Relaxed point defects in ThCa3Sc8O16 (Pmn21)

Each is one defect in a periodic cell, named by the atoms that it adds and removes. Nearby atoms may have rearranged, and its site needn't be the most stable one. Unless it was free, the lattice is the bulk crystal's, which may come from another functional.

One O vacancy (Ca12O63Sc32Th4, net moment 1.2 μB), relaxed in r2SCAN:
111
Lattice="-6.2985 0 -9.5001 0 0 19.0002 12.5969 11.1894 9.5001" pbc="T T T"
Ca -4.723 1.043 -7.182
O -3.148 1.921 -5.525
O -1.574 3.638 -3.955
O -3.165 0.889 -2.76
Th 0 4.536 -2.345
O 1.582 6.422 -2.023
O -1.561 3.055 -1.167
Sc -3.15 1.592 -0.763
Sc 3.223 7.24 -0.815
Sc 0 1.522 -0.745
O -1.599 0.358 -0.201
O -4.726 0.41 -0.148
O 0 5.161 0.07
O 3.139 5.268 0.287
Sc 4.726 9.644 0.636
Sc -1.573 3.943 0.767
Sc 1.573 3.943 0.767
O 4.679 7.544 0.783
O -3.147 2.541 1.167
O 0 2.515 1.179
O 6.298 10.341 1.992
Ca -1.575 1.043 2.318
Ca -4.724 1.078 2.324
Th 3.14 6.654 2.372
O 1.56 4.777 2.722
O 4.713 8.111 3.565
O -3.151 1.921 3.975
O 0 1.938 3.979
Sc 0 4.007 3.991
Sc 6.298 9.588 3.958
Sc 3.149 4.004 4.082
O 7.86 10.801 4.571
O 3.153 6.014 4.821
O 6.298 5.909 5.06
Sc -1.578 1.515 5.403
Sc 1.578 1.515 5.403
O -1.573 3.632 5.54
O 1.573 3.632 5.54
Sc 4.723 7.228 5.511
O 6.298 8.645 5.902
O -3.133 0.889 6.74
O 0 0.907 6.751
Ca 7.855 10.112 7.077
Th 0 4.532 7.158
Ca 3.161 4.501 7.175
O 1.603 6.295 7.435
O 4.716 6.422 7.477
O -1.564 3.078 8.336
O 1.564 3.078 8.336
Sc -3.148 1.592 8.737
Sc 3.075 7.24 8.685
O 6.298 9.269 8.734
O 9.336 9.296 8.727
Sc 0 1.56 8.776
Sc 6.298 7.191 8.849
O -4.699 0.358 9.299
O -1.572 0.41 9.352
O 0 5.193 9.594
O 3.16 5.268 9.787
Sc 4.724 9.677 10.172
Sc 7.873 9.677 10.172
Sc -1.57 3.973 10.263
Sc 1.57 3.973 10.263
O 4.734 7.552 10.292
O 7.863 7.552 10.292
O -3.152 2.541 10.667
O 0 2.554 10.692
O 6.298 10.326 11.516
O 9.42 10.309 11.524
Ca -1.574 1.078 11.824
Th 3.158 6.654 11.872
Ca 6.298 6.671 11.944
O 1.563 4.792 12.222
O 4.739 4.777 12.222
O 4.714 8.121 13.089
O 7.883 8.121 13.089
O 0 1.947 13.484
Sc 0 4.025 13.493
Sc 6.298 9.592 13.495
Sc 9.444 9.632 13.506
Sc 3.15 4.004 13.582
O 7.863 10.8 14.1
O 11.035 10.801 14.071
O 3.145 6.014 14.321
O 6.298 5.924 14.517
Sc -1.578 1.521 14.912
Sc 1.578 1.521 14.912
O 1.574 3.638 15.045
Sc 4.72 7.232 15.034
Sc 7.877 7.232 15.034
O 9.457 8.636 15.448
O 6.298 8.627 15.461
O 0 0.911 16.241
Ca 7.91 10.126 16.563
Ca 11.04 10.112 16.577
Ca 3.138 4.501 16.675
O 4.696 6.295 16.935
O 1.561 3.055 17.833
Sc 6.298 7.314 18.222
O 9.56 9.296 18.227
Sc 7.871 9.644 19.636
O 7.918 7.544 19.783
O 9.476 10.309 21.025
Ca 6.298 6.679 21.315
O 4.735 4.792 21.722
O 7.884 8.111 22.565
Sc 9.452 9.632 23.006
O 11.033 10.8 23.6
Sc 7.874 7.228 24.511
O 9.439 8.636 24.948
Ca 10.986 10.126 26.063
